Relaxed crystal structures

Na2CrMoS4 (R-3m), relaxed in r2SCAN:
{"group": "R-3m", "cell": {"a": 3.594, "c": 39.327}, "sites": [["Cr", "3a", 0, 0, 0], ["Mo", "3b", 0, 0, 0.5], ["Na", "6c", 0, 0, 0.2514], ["S", "6c", 0, 0, 0.1305], ["S", "6c", 0, 0, 0.3664]]}

Li2CrMoS4 (P2/c), relaxed in r2SCAN:
{"group": "P2/c", "cell": {"a": 12.263, "b": 3.477, "c": 6, "beta": 90.34}, "sites": [["Li", "4g", 0.2458, 0.2346, 0.2514], ["Cr", "2e", 0, 0.2424, 0.25], ["Mo", "2f", 0.5, 0.1963, 0.25], ["S", "4g", 0.1103, 0.2552, 0.5843], ["S", "4g", 0.3796, 0.2853, 0.9192]]}

Na2CrMoS4 (P3m1), relaxed in r2SCAN:
{"group": "P3m1", "cell": {"a": 3.583, "c": 13.22}, "sites": [["Cr", "1c", "2/3", "1/3", 0], ["Mo", "1a", 0, 0, 0.4998], ["Na", "1a", 0, 0, 0.2432], ["Na", "1c", "2/3", "1/3", 0.7517], ["S", "1a", 0, 0, 0.9009], ["S", "1b", "1/3", "2/3", 0.0985], ["S", "1c", "2/3", "1/3", 0.3915], ["S", "1b", "1/3", "2/3", 0.6079]]}

Na2CrMoS4 (P3m1), relaxed in r2SCANh:
{"group": "P3m1", "cell": {"a": 3.588, "c": 13.196}, "sites": [["Cr", "1c", "2/3", "1/3", 0], ["Mo", "1a", 0, 0, 0.4998], ["Na", "1a", 0, 0, 0.2434], ["Na", "1c", "2/3", "1/3", 0.7515], ["S", "1a", 0, 0, 0.9009], ["S", "1b", "1/3", "2/3", 0.0985], ["S", "1c", "2/3", "1/3", 0.3916], ["S", "1b", "1/3", "2/3", 0.6077]]}
